Relaxed surfaces of GeS (Pnma)

Miller indices refer to the conventional cell with roughly a = 8.2 Å, b = 3.6 Å, c = 17.1 Å. A slab's termination, or an adsorbate's site, needn't be the most stable one. Unless it was free, the lattice is the bulk crystal's, which may come from another functional.

A (100) slab (24 Ge and 24 S atoms), relaxed in r2SCAN+rVV10:
48
Lattice="3.6311 0 0 0 16.8217 0 0 0 30.8193" pbc="T T F"
Ge 2.723 2.631 7.029
S 2.723 4.993 7.373
Ge 0.908 16.661 8.139
S 0.908 2.18 8.612
S 0.908 7.722 8.59
Ge 0.908 5.342 8.946
Ge 2.723 13.902 9.264
S 2.723 10.637 9.708
S 2.723 16.274 9.719
Ge 2.723 8.251 10.102
S 0.908 13.597 10.863
Ge 2.723 5.595 11.182
Ge 0.908 11.228 11.215
S 2.723 3.26 11.546
Ge 0.908 8.539 12.289
S 0.908 6.177 12.695
S 0.908 0.627 12.804
Ge 0.908 2.994 13.133
Ge 2.723 11.409 13.491
S 2.723 9.038 13.811
S 2.723 14.583 13.931
Ge 2.723 0.132 14.322
S 0.908 11.668 15.084
Ge 2.723 2.806 15.375
Ge 0.908 14.016 15.444
S 2.723 5.154 15.735
Ge 0.908 16.69 16.498
S 0.908 2.239 16.888
S 0.908 7.783 17.008
Ge 0.908 5.413 17.328
Ge 2.723 13.828 17.686
S 2.723 16.194 18.015
S 2.723 10.645 18.124
Ge 2.723 8.282 18.53
S 0.908 13.561 19.273
Ge 2.723 5.594 19.605
Ge 0.908 11.226 19.637
S 2.723 3.225 19.956
Ge 0.908 8.571 20.718
S 0.908 0.548 21.1
S 0.908 6.185 21.111
Ge 0.908 2.92 21.555
Ge 2.723 11.48 21.873
S 2.723 9.099 22.229
S 2.723 14.642 22.208
Ge 2.723 0.161 22.681
S 0.908 11.829 23.446
Ge 0.908 14.191 23.79

A (001) slab (12 Ge and 12 S atoms), relaxed in r2SCAN+rVV10:
24
Lattice="3.6311 0 0 0 8.3773 0 0 0 30.4783" pbc="T T F"
Ge 2.723 3.547 7.069
S 0.908 2.01 7.464
S 0.908 6.177 8.911
Ge 2.723 4.806 9.323
Ge 0.908 2.271 9.819
S 2.723 0.698 10.119
S 2.723 4.711 11.665
Ge 0.908 6.3 12.028
Ge 2.723 0.184 12.448
S 0.908 1.651 13.12
S 0.908 5.795 14.409
Ge 2.723 7.274 15.008
Ge 0.908 1.103 15.47
S 2.723 2.583 16.069
S 2.723 6.726 17.358
Ge 0.908 8.193 18.031
Ge 2.723 2.077 18.451
S 0.908 3.666 18.813
S 0.908 7.679 20.359
Ge 2.723 6.106 20.659
Ge 0.908 3.572 21.155
S 2.723 2.2 21.567
S 2.723 6.367 23.014
Ge 0.908 4.83 23.409

A (013) slab (48 Ge and 48 S atoms), relaxed in r2SCAN+rVV10:
96
Lattice="8.3773 0 0 0 20.0408 0 0 0 24.7546" pbc="T T F"
Ge 6.297 0.696 7.093
Ge 7.386 4.116 7.094
Ge 6.269 10.717 7.093
Ge 5.18 14.136 7.094
Ge 0.014 7.543 7.164
Ge 4.174 17.564 7.164
S 1.621 1.501 7.343
S 2.625 4.841 7.298
S 3.713 8.133 7.264
S 2.568 11.522 7.343
S 1.564 14.861 7.298
S 0.476 18.154 7.264
S 5.814 2.728 8.242
S 6.752 12.748 8.242
S 6.835 6.112 8.291
S 5.731 16.133 8.291
Ge 0.187 0.067 8.384
Ge 1.187 3.461 8.396
Ge 2.233 6.802 8.37
S 7.906 9.547 8.367
Ge 4.001 10.088 8.384
Ge 3.002 13.481 8.396
Ge 1.956 16.822 8.37
S 4.659 19.567 8.367
Ge 7.247 2.264 10.08
Ge 8.282 5.69 10.135
Ge 6.366 8.874 10.069
Ge 5.319 12.285 10.08
Ge 4.284 15.71 10.135
Ge 6.2 18.894 10.069
S 3.637 6.283 10.27
S 0.551 16.303 10.27
S 2.524 3.047 10.393
S 2.656 9.666 10.359
S 1.665 13.068 10.393
S 1.533 19.687 10.359
S 5.766 0.855 11.346
S 6.768 4.251 11.349
S 6.8 10.876 11.346
S 5.798 14.271 11.349
S 7.938 7.655 11.439
S 4.628 17.675 11.439
Ge 4.085 8.197 11.584
Ge 0.103 18.218 11.584
Ge 1.078 1.625 11.65
Ge 2.131 5.018 11.664
Ge 3.111 11.646 11.65
Ge 2.058 15.039 11.664
Ge 7.299 0.348 13.105
Ge 6.319 6.976 13.09
Ge 5.266 10.369 13.105
Ge 6.247 16.996 13.09
Ge 8.274 3.797 13.17
Ge 4.292 13.817 13.17
S 3.75 4.34 13.315
S 0.439 14.36 13.315
S 2.611 1.118 13.409
S 2.579 7.743 13.405
S 1.578 11.139 13.409
S 1.609 17.764 13.405
S 6.845 2.328 14.395
S 6.713 8.947 14.361
S 5.721 12.348 14.395
S 5.853 18.967 14.361
S 7.826 5.711 14.484
S 4.74 15.732 14.484
Ge 4.093 6.305 14.62
Ge 0.096 16.325 14.62
Ge 2.178 3.121 14.686
Ge 3.058 9.73 14.675
Ge 2.011 13.141 14.686
Ge 1.131 19.75 14.675
Ge 8.19 1.907 16.37
S 3.718 2.447 16.387
Ge 6.422 5.192 16.384
Ge 5.376 8.534 16.359
Ge 4.376 11.927 16.37
S 0.471 12.468 16.387
Ge 6.144 15.213 16.384
Ge 7.19 18.554 16.359
S 2.646 5.882 16.464
S 1.625 9.266 16.512
S 1.542 15.902 16.464
S 2.563 19.287 16.512
S 6.757 0.473 17.411
S 5.809 10.493 17.411
S 7.902 3.861 17.491
S 6.813 7.154 17.457
S 4.664 13.881 17.491
S 5.752 17.174 17.457
Ge 4.203 4.451 17.59
Ge 8.363 14.471 17.59
Ge 2.08 1.277 17.661
Ge 3.197 7.879 17.66
Ge 2.109 11.298 17.661
Ge 0.991 17.899 17.66

A (112) slab (48 Ge and 48 S atoms), relaxed in r2SCAN+rVV10:
96
Lattice="9.1304 0 0 2.8882 18.0933 0 0 0 26.2442" pbc="T T F"
S 6.961 12.644 7.049
Ge 9.759 15.047 7.231
Ge 4.022 5.956 7.424
Ge 2.333 2.701 7.466
Ge 3.346 17.724 7.502
S 7.104 9.178 7.872
S 3.586 8.09 7.963
S 9.298 1.891 8.144
S 1.879 4.943 8.059
Ge 10.034 11.434 8.149
Ge 7.362 14.492 8.224
S 10.285 17.145 8.243
S 7.524 5.766 8.786
Ge 7.496 11.183 8.75
S 5.748 2.815 8.895
Ge 1.511 7.995 8.936
S 10.503 13.652 9.046
S 5.207 14.877 8.966
S 6.87 17.926 8.983
Ge 5.482 5.021 9.443
Ge 3.746 2.033 9.556
Ge 7.797 7.87 9.645
Ge 4.875 17.115 9.643
S 1.75 10.225 9.99
S 5.48 11.53 10.075
Ge 2.504 4.742 10.328
Ge 0.733 1.585 10.435
Ge 8.557 13.826 10.407
Ge 10.987 16.551 10.484
S 5.661 8.067 11.005
S 2.179 6.963 11.057
Ge 8.799 10.199 11.116
Ge 5.787 13.618 11.146
S 7.768 0.713 11.244
S 9.498 3.815 11.163
S 8.815 15.919 11.354
S 6.007 4.658 11.825
S 4.164 1.771 11.938
Ge 9.126 6.873 12.022
Ge 6.083 10.193 11.987
S 5.335 16.754 11.991
S 3.624 13.598 12.056
S 9.182 12.436 12.155
Ge 3.858 4.024 12.661
Ge 2.094 0.914 12.767
Ge 6.367 6.755 12.824
Ge 3.267 15.807 12.819
S 9.474 8.989 13.088
S 3.989 10.331 13.156
Ge 1.065 3.513 13.425
Ge 7.096 12.565 13.42
Ge 8.481 0.313 13.477
Ge 9.604 15.296 13.584
S 4.281 6.884 14.089
S 9.839 5.722 14.188
Ge 4.336 12.448 14.222
S 8.127 2.567 14.254
Ge 7.38 9.127 14.257
S 9.298 17.549 14.306
S 7.456 14.663 14.42
S 4.648 3.401 14.89
S 2.807 0.514 15.001
Ge 7.675 5.702 15.098
Ge 4.663 9.121 15.129
S 3.965 15.505 15.081
S 7.802 11.253 15.239
S 2.153 12.357 15.187
Ge 2.476 2.769 15.761
Ge 4.905 5.494 15.837
Ge 3.599 17.735 15.809
Ge 10.959 14.579 15.916
S 7.983 7.791 16.169
S 2.583 9.095 16.255
Ge 8.587 2.206 16.602
Ge 5.666 11.451 16.6
Ge 9.717 17.287 16.689
Ge 7.98 14.3 16.801
S 2.96 5.668 17.198
S 6.593 1.394 17.261
S 8.256 4.443 17.278
Ge 2.821 11.325 17.308
S 7.715 16.505 17.349
Ge 5.967 8.137 17.494
S 5.939 13.554 17.459
S 3.178 2.176 18.001
Ge 6.1 4.828 18.02
Ge 3.429 7.887 18.095
S 4.165 17.43 18.101
S 2.453 14.377 18.185
S 9.877 11.23 18.282
S 6.359 10.143 18.372
Ge 0.986 1.596 18.743
Ge 9.44 13.364 18.82
Ge 11.13 16.619 18.778
Ge 3.704 4.274 19.013
S 6.502 6.676 19.196

A (102) slab (24 Ge and 24 S atoms), relaxed in r2SCAN+rVV10:
48
Lattice="3.6311 0 0 0 23.7421 0 0 0 25.0613" pbc="T T F"
S 2.723 3.588 6.933
S 2.723 9.099 7.114
S 2.723 17.521 7.436
Ge 0.908 5.058 7.493
Ge 0.908 12.32 7.579
S 0.908 0.707 8.098
Ge 0.908 9.823 8.368
Ge 0.908 18.202 8.701
Ge 2.723 2.102 8.812
S 2.723 13.139 8.929
Ge 2.723 6.868 9.069
S 2.723 21.635 9.079
S 0.908 8.157 10.05
Ge 0.908 22.94 10
Ge 0.908 4.051 10.087
S 0.908 16.332 10.301
Ge 2.723 11.303 10.443
Ge 2.723 19.66 10.468
S 2.723 5.302 11.004
Ge 2.723 1.068 11.406
Ge 2.723 17.09 11.657
S 0.908 12.24 11.751
S 0.908 20.443 11.915
S 0.908 2.486 12.079
S 2.723 9.433 12.982
S 2.723 15.218 13.147
S 2.723 23.42 13.311
Ge 0.908 18.57 13.404
Ge 0.908 10.851 13.656
S 0.908 6.616 14.057
Ge 0.908 0.615 14.618
Ge 0.908 16.001 14.594
S 2.723 19.328 14.76
S 2.723 3.761 15.012
Ge 2.723 7.868 14.974
Ge 2.723 12.72 15.061
Ge 0.908 5.051 15.993
S 0.908 14.025 15.983
S 0.908 22.521 16.132
Ge 0.908 9.816 16.25
Ge 2.723 17.458 16.36
Ge 2.723 2.095 16.693
S 2.723 11.212 16.964
Ge 2.723 23.34 17.483
Ge 2.723 6.86 17.568
S 0.908 18.139 17.625
S 0.908 2.82 17.948
S 0.908 8.33 18.128

A (301) slab (48 Ge and 48 S atoms), relaxed in r2SCAN+rVV10:
96
Lattice="3.6311 0 0 0 51.1557 0 0 0 28.8576" pbc="T T F"
S 2.723 3.38 7.017
Ge 2.723 0.982 7.096
Ge 2.723 11.916 7.572
S 0.908 6.27 7.797
Ge 0.908 3.955 8.508
S 2.723 9.594 8.538
S 0.908 0.879 8.73
Ge 0.908 49.641 8.847
S 0.908 12.524 9.052
Ge 2.723 6.917 9.222
Ge 2.723 35.896 9.928
Ge 0.908 10.312 10.001
S 2.723 38.282 9.975
S 0.908 16.399 10.091
Ge 2.723 47.226 10.496
S 2.723 49.657 10.461
Ge 2.723 4.675 10.75
S 0.908 41.122 10.788
Ge 0.908 7.848 11.35
Ge 0.908 33.276 11.358
S 2.723 44.15 11.44
S 2.723 2.471 11.451
Ge 2.723 16.415 11.523
Ge 0.908 38.829 11.489
S 0.908 35.655 11.553
S 2.723 13.927 11.982
S 0.908 5.518 12.093
S 0.908 47.25 12.116
Ge 2.723 10.853 12.175
Ge 2.723 19.178 12.206
Ge 2.723 41.868 12.204
S 2.723 21.669 12.326
S 2.723 8.494 12.781
Ge 2.723 30.687 12.831
Ge 0.908 44.965 12.85
S 2.723 33.094 12.971
Ge 0.908 2.532 13.121
S 0.908 24.515 13.129
S 0.908 0.187 13.348
Ge 0.908 13.775 13.523
S 0.908 11.33 13.672
Ge 2.723 39.4 13.69
S 0.908 18.939 13.81
Ge 0.908 22.198 13.808
S 2.723 27.535 13.771
Ge 0.908 16.552 13.875
Ge 0.908 42.503 14.323
S 2.723 37.129 14.401
Ge 2.723 25.248 14.534
S 0.908 30.621 14.457
Ge 2.723 0.043 14.983
Ge 2.723 45.552 15.05
S 2.723 48.812 15.047
S 0.908 40.215 15.087
S 2.723 5.265 15.186
Ge 0.908 28.35 15.168
Ge 2.723 2.819 15.335
S 2.723 16.408 15.51
Ge 2.723 14.063 15.737
S 2.723 43.236 15.729
S 0.908 34.656 15.887
Ge 2.723 22.785 16.007
Ge 0.908 37.063 16.027
S 0.908 8.101 16.077
S 0.908 46.081 16.531
Ge 0.908 5.742 16.683
S 2.723 20.5 16.741
Ge 0.908 25.882 16.653
Ge 0.908 48.572 16.652
S 2.723 11.076 16.765
S 0.908 2.667 16.875
Ge 0.908 0.18 17.335
S 2.723 32.095 17.305
S 0.908 14.124 17.406
S 0.908 23.601 17.418
Ge 2.723 28.921 17.369
Ge 2.723 8.747 17.508
Ge 2.723 34.474 17.5
Ge 0.908 11.919 18.107
S 2.723 26.628 18.07
S 0.908 18.093 18.396
Ge 0.908 20.524 18.361
S 2.723 0.196 18.766
Ge 2.723 6.282 18.856
S 0.908 29.469 18.883
Ge 0.908 31.854 18.929
Ge 0.908 9.677 19.636
S 2.723 4.071 19.806
Ge 2.723 18.109 20.011
S 2.723 15.716 20.128
S 0.908 7 20.319
Ge 2.723 12.64 20.35
S 2.723 10.324 21.061
Ge 0.908 4.679 21.286
S 0.908 13.214 21.841
Ge 0.908 15.613 21.761

A (201) slab (36 Ge and 36 S atoms), relaxed in r2SCAN+rVV10:
72
Lattice="3.6311 0 0 0 34.6707 0 0 0 28.2476" pbc="T T F"
Ge 2.723 11.321 7.04
S 2.723 2.735 7.076
Ge 2.723 0.348 7.326
S 0.908 5.675 7.648
S 2.723 9.071 8.153
Ge 0.908 3.415 8.521
S 0.908 12.025 8.479
S 0.908 0.359 8.964
Ge 2.723 6.419 9.023
S 0.908 15.973 9.248
Ge 0.908 32.649 9.235
Ge 0.908 9.88 9.564
Ge 2.723 4.303 10.71
Ge 2.723 16.083 10.676
S 2.723 32.766 10.845
Ge 2.723 30.342 11.033
Ge 0.908 7.513 11.079
S 2.723 21.378 11.132
Ge 2.723 18.884 11.179
S 2.723 13.629 11.295
S 2.723 2.15 11.554
Ge 2.723 10.568 11.695
S 0.908 24.279 11.731
S 0.908 5.238 11.988
S 2.723 27.34 12.175
S 2.723 8.256 12.462
Ge 0.908 22.019 12.57
S 0.908 30.47 12.648
Ge 0.908 13.577 12.842
S 0.908 18.75 12.796
Ge 0.908 16.372 13.016
Ge 2.723 25.109 13.085
Ge 0.908 2.318 13.216
S 0.908 11.148 13.156
Ge 0.908 28.24 13.529
S 0.908 34.662 13.591
S 2.723 16.332 14.657
Ge 2.723 22.754 14.718
Ge 2.723 14.005 15.032
S 2.723 5.176 15.092
Ge 0.908 25.885 15.163
Ge 2.723 34.622 15.232
Ge 2.723 2.746 15.406
S 2.723 32.244 15.451
S 2.723 20.524 15.599
Ge 2.723 28.975 15.678
S 0.908 8.067 15.786
S 0.908 23.654 16.072
S 2.723 11.085 16.259
S 2.723 26.715 16.517
Ge 0.908 5.756 16.553
S 0.908 14.174 16.693
S 0.908 2.694 16.953
S 0.908 29.616 17.115
Ge 0.908 32.109 17.068
Ge 2.723 8.811 17.169
Ge 0.908 20.652 17.215
S 0.908 18.228 17.403
Ge 0.908 12.02 17.537
Ge 0.908 0.24 17.572
Ge 2.723 6.444 18.684
S 2.723 0.351 18.999
Ge 2.723 18.345 19.013
Ge 0.908 9.904 19.225
S 2.723 15.965 19.284
Ge 2.723 12.908 19.727
S 2.723 4.298 19.769
S 0.908 7.252 20.095
S 2.723 10.649 20.6
Ge 0.908 15.975 20.921
Ge 0.908 5.002 21.207
S 0.908 13.589 21.171

A (101) slab (24 Ge and 24 S atoms), relaxed in r2SCAN+rVV10:
48
Lattice="3.6311 0 0 0 18.7922 0 0 0 31.3277" pbc="T T F"
S 2.723 1.455 7.11
Ge 0.908 1.6 8.527
S 0.908 18.083 9.369
S 2.723 10.682 9.631
S 0.908 7.602 9.848
S 2.723 4.656 9.921
Ge 0.908 11.965 10.544
Ge 2.723 2.394 10.649
Ge 2.723 18.364 10.89
Ge 2.723 8.698 10.978
Ge 0.908 5.628 11.211
S 2.723 16.07 11.666
S 0.908 2.633 12.281
Ge 0.908 10.199 12.66
Ge 2.723 13.089 12.697
Ge 0.908 0.368 13.008
Ge 2.723 6.908 13.146
Ge 0.908 16.278 13.266
S 2.723 11.052 13.968
S 0.908 14.033 14.017
S 0.908 7.972 14.24
S 2.723 4.925 14.438
S 2.723 0.598 14.577
Ge 2.723 17.09 15.373
Ge 0.908 5.436 15.954
S 0.908 3.136 16.75
S 0.908 17.602 16.89
S 2.723 14.555 17.088
S 2.723 8.494 17.311
S 0.908 11.475 17.359
Ge 2.723 6.248 18.062
Ge 0.908 15.619 18.182
Ge 2.723 3.367 18.32
Ge 0.908 9.437 18.631
Ge 2.723 12.328 18.667
S 2.723 1.101 19.047
S 0.908 6.456 19.662
Ge 2.723 16.899 20.117
Ge 0.908 4.163 20.437
Ge 0.908 13.829 20.35
Ge 0.908 1.341 20.679
Ge 2.723 10.561 20.784
S 0.908 17.87 21.407
S 2.723 14.925 21.48
S 0.908 11.845 21.697
S 2.723 4.444 21.959
Ge 2.723 2.135 22.801
S 0.908 2.279 24.218

A (101) slab (24 Ge and 24 S atoms), relaxed in r2SCAN+rVV10:
48
Lattice="3.6311 0 0 0 18.7922 0 0 0 31.3277" pbc="T T F"
S 2.723 1.443 7.095
Ge 0.908 1.607 8.514
S 0.908 18.083 9.375
S 2.723 10.691 9.6
S 0.908 7.607 9.824
S 2.723 4.653 9.9
Ge 2.723 2.37 10.625
Ge 0.908 11.941 10.563
Ge 2.723 8.715 10.938
Ge 2.723 18.359 10.896
Ge 0.908 5.618 11.18
S 2.723 16.047 11.675
S 0.908 2.61 12.276
Ge 0.908 10.129 12.715
Ge 2.723 13.072 12.722
Ge 0.908 0.351 12.996
Ge 2.723 6.906 13.092
Ge 0.908 16.262 13.266
S 2.723 11.026 13.999
S 0.908 14.005 14.04
S 0.908 8.031 14.172
S 2.723 4.969 14.425
S 2.723 0.567 14.593
Ge 2.723 17.085 15.357
Ge 0.908 5.442 15.971
S 0.908 3.167 16.735
S 0.908 17.558 16.902
S 2.723 14.496 17.155
S 2.723 8.522 17.288
S 0.908 11.5 17.329
Ge 2.723 6.265 18.062
Ge 0.908 15.621 18.236
Ge 2.723 3.383 18.332
Ge 0.908 9.454 18.606
Ge 2.723 12.398 18.613
S 2.723 1.125 19.052
S 0.908 6.48 19.653
Ge 2.723 16.909 20.148
Ge 0.908 4.168 20.432
Ge 0.908 13.812 20.39
Ge 0.908 1.364 20.703
Ge 2.723 10.586 20.765
S 0.908 17.873 21.427
S 2.723 14.919 21.504
S 0.908 11.836 21.728
S 2.723 4.444 21.953
Ge 2.723 2.127 22.814
S 0.908 2.291 24.232

A (212) slab (60 Ge and 60 S atoms), relaxed in r2SCAN+rVV10:
120
Lattice="11.0869 0 0 4.757 17.6941 0 0 0 28.5382" pbc="T T F"
S 12.539 12.163 7.091
Ge 4.342 14.28 7.974
S 11.946 8.771 8.069
Ge 12.809 14.045 8.254
S 10.61 14.72 8.366
Ge 4.492 2.125 8.615
Ge 7.146 16.785 8.822
S 12.57 17.554 8.755
S 9.626 2.756 8.908
Ge 12.393 10.775 8.918
Ge 10.389 17.051 8.894
S 4.763 16.378 8.995
Ge 7.462 2.114 9.128
Ge 3.93 10.741 9.075
S 2.146 1.369 9.247
Ge 9.511 5.011 9.349
S 11.792 5.402 9.26
S 4.236 4.322 9.531
Ge 6.579 5.102 9.607
S 10.153 11.431 9.62
S 6.258 7.289 9.767
Ge 12.047 7.522 10.016
S 4.387 12.947 9.984
Ge 3.947 7.365 10.108
Ge 10.398 13.574 10.584
S 9.704 8.039 10.744
Ge 13.273 13.421 10.716
S 8.052 13.845 10.847
S 4.098 9.615 11.142
Ge 4.789 15.968 11.346
Ge 7.824 16.123 11.348
S 10.091 16.721 11.349
Ge 2.058 1.202 11.593
Ge 5.04 1.411 11.59
S 7.342 1.928 11.615
Ge 12.881 9.822 11.602
S 13.494 15.557 11.608
Ge 10.064 10.181 11.684
S 10.833 0.593 11.871
Ge 4.108 4.136 11.863
S 9.392 4.637 11.894
Ge 7.097 4.206 12.045
S 1.75 3.5 12.121
S 7.73 10.615 12.166
S 3.882 6.406 12.363
S 13.193 12.113 12.631
Ge 12.573 6.58 12.719
Ge 9.678 6.79 12.765
Ge 7.977 12.783 13.147
Ge 10.885 12.52 13.166
S 7.346 7.237 13.31
S 5.621 12.984 13.501
S 12.857 8.73 13.74
S 7.686 15.918 13.745
S 4.92 1.164 14.027
Ge 13.562 15.073 13.974
Ge 5.37 15.246 14.031
S 11.186 14.68 14.113
Ge 10.851 0.287 14.256
Ge 2.615 0.564 14.282
Ge 10.546 9.11 14.265
Ge 7.677 9.435 14.274
S 7.036 3.865 14.425
Ge 1.765 3.299 14.507
S 13.303 17.381 14.511
Ge 4.66 3.472 14.564
S 10.536 2.627 14.793
S 5.365 9.815 14.799
S 1.514 5.561 15.037
S 10.877 11.308 15.228
Ge 10.246 5.762 15.391
Ge 7.338 6.025 15.372
Ge 8.545 11.755 15.774
Ge 5.649 11.965 15.819
S 5.029 6.432 15.907
S 14.34 12.139 16.175
S 10.492 7.93 16.372
S 5.386 15.045 16.418
Ge 11.125 14.339 16.493
S 8.831 13.908 16.645
S 2.633 0.258 16.667
Ge 14.115 14.409 16.675
S 4.728 2.988 16.931
Ge 8.159 8.364 16.854
Ge 5.341 8.723 16.937
S 10.881 16.617 16.923
Ge 13.182 17.134 16.948
Ge 5.077 17.343 16.945
S 8.132 1.824 17.189
Ge 10.398 2.422 17.191
Ge 2.347 2.577 17.192
S 3.037 8.93 17.397
S 10.171 4.7 17.691
Ge 4.949 5.124 17.823
S 8.518 10.506 17.794
Ge 7.824 4.971 17.955
Ge 3.189 11.18 18.431
Ge 6.176 11.023 18.522
S 2.749 5.598 18.554
S 11.965 11.256 18.771
S 8.07 7.114 18.918
Ge 11.644 13.443 18.931
S 13.986 14.223 19.008
Ge 8.711 13.534 19.189
S 6.431 13.143 19.278
S 4.99 17.176 19.292
Ge 10.76 16.431 19.41
S 2.373 2.167 19.544
Ge 3.205 7.804 19.463
Ge 7.834 1.494 19.644
Ge 5.829 7.77 19.62
S 8.597 15.789 19.63
Ge 11.076 1.76 19.716
S 5.653 0.991 19.783
Ge 13.73 16.42 19.924
S 7.612 3.825 20.173
Ge 5.413 4.5 20.284
S 6.276 9.774 20.47
Ge 2.793 4.265 20.564
S 5.683 6.382 21.447

A (110) slab (48 Ge and 48 S atoms), relaxed in r2SCAN+rVV10:
96
Lattice="9.1304 0 0 0 16.8217 0 0 0 27.292" pbc="T T F"
Ge 5.462 11.412 6.969
S 5.972 13.584 7.133
Ge 1.961 0.002 7.424
S 2.35 14.61 7.539
S 2.641 8.979 7.693
Ge 7.603 5.583 7.909
S 7.898 7.825 7.939
Ge 2.911 11.178 8.029
S 8.23 2.25 8.159
Ge 8.587 0.091 8.549
S 4.652 3.212 8.62
Ge 0.411 14.063 8.581
S 0.747 11.664 8.746
Ge 5.961 8.268 9.004
Ge 5.113 5.316 9.052
S 6.211 10.712 9.192
Ge 6.733 13.815 9.281
S 6.45 16.237 9.254
Ge 2.51 3.004 9.57
S 2.713 0.581 9.713
S 2.984 6.094 9.753
Ge 3.259 8.503 9.828
S 8.451 5.198 10.183
Ge 8.798 2.845 10.297
Ge 4.22 11.243 10.302
S 4.476 13.56 10.442
Ge 0.713 0.103 10.807
S 0.993 14.585 10.949
S 1.086 8.961 10.959
Ge 1.359 11.332 11.076
Ge 6.406 5.558 11.307
S 6.655 2.278 11.445
S 6.636 7.873 11.395
Ge 7 16.723 11.562
S 3.196 3.231 11.917
Ge 7.998 14.016 11.909
Ge 3.529 5.57 12.068
S 8.321 11.661 12.071
Ge 4.507 8.279 12.399
S 4.828 10.667 12.546
S 4.909 16.216 12.59
Ge 5.236 13.84 12.681
Ge 1.016 3.004 12.904
S 1.295 0.608 13.04
S 1.438 6.149 13.062
Ge 1.781 8.53 13.173
S 7.051 5.141 13.527
Ge 7.373 2.768 13.647
Ge 2.712 11.178 13.645
S 3.035 13.552 13.765
Ge 8.305 0.119 14.119
S 8.648 14.56 14.229
S 8.791 9.019 14.252
Ge 9.069 11.415 14.388
Ge 4.849 5.429 14.611
S 5.258 2.256 14.746
S 5.177 7.805 14.702
Ge 5.578 16.69 14.893
S 1.764 3.25 15.221
Ge 6.556 13.981 15.224
Ge 2.087 5.605 15.383
S 6.89 11.641 15.375
Ge 3.086 8.312 15.73
S 3.431 10.689 15.847
S 3.449 16.284 15.897
Ge 3.679 13.969 15.985
Ge 8.726 2.921 16.216
S 8.999 0.55 16.333
S 9.092 6.174 16.343
Ge 0.242 8.514 16.485
S 5.61 5.149 16.85
Ge 5.866 2.832 16.99
Ge 1.287 11.255 16.995
S 1.635 13.609 17.109
Ge 6.827 0.092 17.464
S 7.101 14.505 17.539
S 7.372 8.992 17.579
Ge 7.576 11.415 17.722
Ge 3.353 5.404 18.011
S 3.636 7.826 18.038
S 3.874 2.301 18.1
Ge 4.973 13.727 18.24
Ge 4.124 16.679 18.288
S 0.208 3.253 18.546
Ge 0.544 5.652 18.711
Ge 1.498 8.502 18.743
S 5.433 11.623 18.672
S 1.855 10.661 19.133
Ge 7.174 2.767 19.263
Ge 2.482 13.994 19.383
S 2.187 16.236 19.353
S 7.444 0.568 19.599
S 7.736 6.199 19.753
Ge 8.125 8.413 19.868
S 4.114 5.173 20.159
Ge 4.624 3.001 20.322

A (203) slab (48 Ge and 48 S atoms), relaxed in r2SCAN+rVV10:
96
Lattice="3.6311 0 0 0 41.9939 0 0 0 27.4612" pbc="T T F"
Ge 2.723 1.06 6.745
Ge 2.723 12.328 7.138
S 0.908 26.167 7.234
S 2.723 34.379 7.498
S 0.908 2.286 7.736
S 0.908 17.562 7.914
S 2.723 23.196 7.895
Ge 2.723 27.398 8.179
S 0.908 13.429 8.316
Ge 0.908 37.471 8.556
S 2.723 41.482 8.661
S 2.723 10.508 8.835
Ge 0.908 24.375 8.836
Ge 0.908 34.895 8.832
Ge 2.723 20.75 8.937
Ge 2.723 31.824 9.212
Ge 2.723 18.04 9.258
Ge 0.908 0.664 9.709
S 0.908 6.864 9.796
Ge 0.908 11.673 9.935
Ge 0.908 29.178 10.022
S 2.723 37.998 10.041
S 0.908 33.037 10.29
S 2.723 3.961 10.462
S 2.723 15.897 10.483
S 0.908 21.209 10.485
Ge 2.723 26.067 10.506
Ge 2.723 8.112 10.715
S 2.723 30.261 11.16
Ge 2.723 35.96 11.231
Ge 0.908 5.128 11.506
Ge 0.908 19.012 11.458
S 0.908 27.273 11.515
S 0.908 40.575 11.49
Ge 2.723 1.856 11.705
Ge 2.723 13.03 11.724
S 2.723 24.213 11.882
Ge 0.908 16.257 12.002
Ge 0.908 9.962 12.176
S 0.908 36.717 12.678
Ge 2.723 41.304 12.79
S 0.908 14.046 12.943
S 0.908 2.568 13.134
Ge 2.723 6.93 13.132
S 2.723 19.404 13.058
S 2.723 11.145 13.209
Ge 0.908 24.76 13.467
S 2.723 33.75 13.477
S 0.908 8.244 13.985
Ge 2.723 17.234 13.994
S 0.908 30.849 14.252
Ge 0.908 35.064 14.329
S 2.723 39.426 14.327
S 0.908 22.59 14.404
S 2.723 27.948 14.518
Ge 0.908 0.69 14.671
S 2.723 5.277 14.784
Ge 2.723 32.032 15.286
Ge 2.723 25.737 15.459
S 0.908 17.781 15.579
Ge 0.908 28.964 15.738
Ge 0.908 40.138 15.756
S 2.723 14.721 15.946
S 2.723 1.419 15.971
Ge 2.723 22.982 16.003
Ge 2.723 36.866 15.955
Ge 0.908 6.034 16.231
S 0.908 11.733 16.301
Ge 0.908 33.882 16.747
Ge 0.908 15.927 16.955
S 2.723 20.785 16.976
S 0.908 26.097 16.978
S 0.908 38.033 16.999
S 2.723 8.957 17.171
S 0.908 3.996 17.421
Ge 2.723 12.816 17.439
Ge 2.723 30.321 17.526
S 2.723 35.13 17.665
Ge 2.723 41.33 17.753
Ge 0.908 10.17 18.249
Ge 0.908 23.954 18.203
Ge 0.908 21.244 18.524
Ge 2.723 7.099 18.63
Ge 2.723 17.619 18.625
S 0.908 31.486 18.626
S 0.908 0.512 18.801
Ge 2.723 4.523 18.905
S 2.723 28.565 19.146
Ge 0.908 14.596 19.282
S 2.723 24.432 19.547
S 0.908 18.798 19.566
S 2.723 39.708 19.725
S 0.908 7.615 19.963
S 2.723 15.827 20.227
Ge 0.908 29.666 20.324
Ge 0.908 40.934 20.716
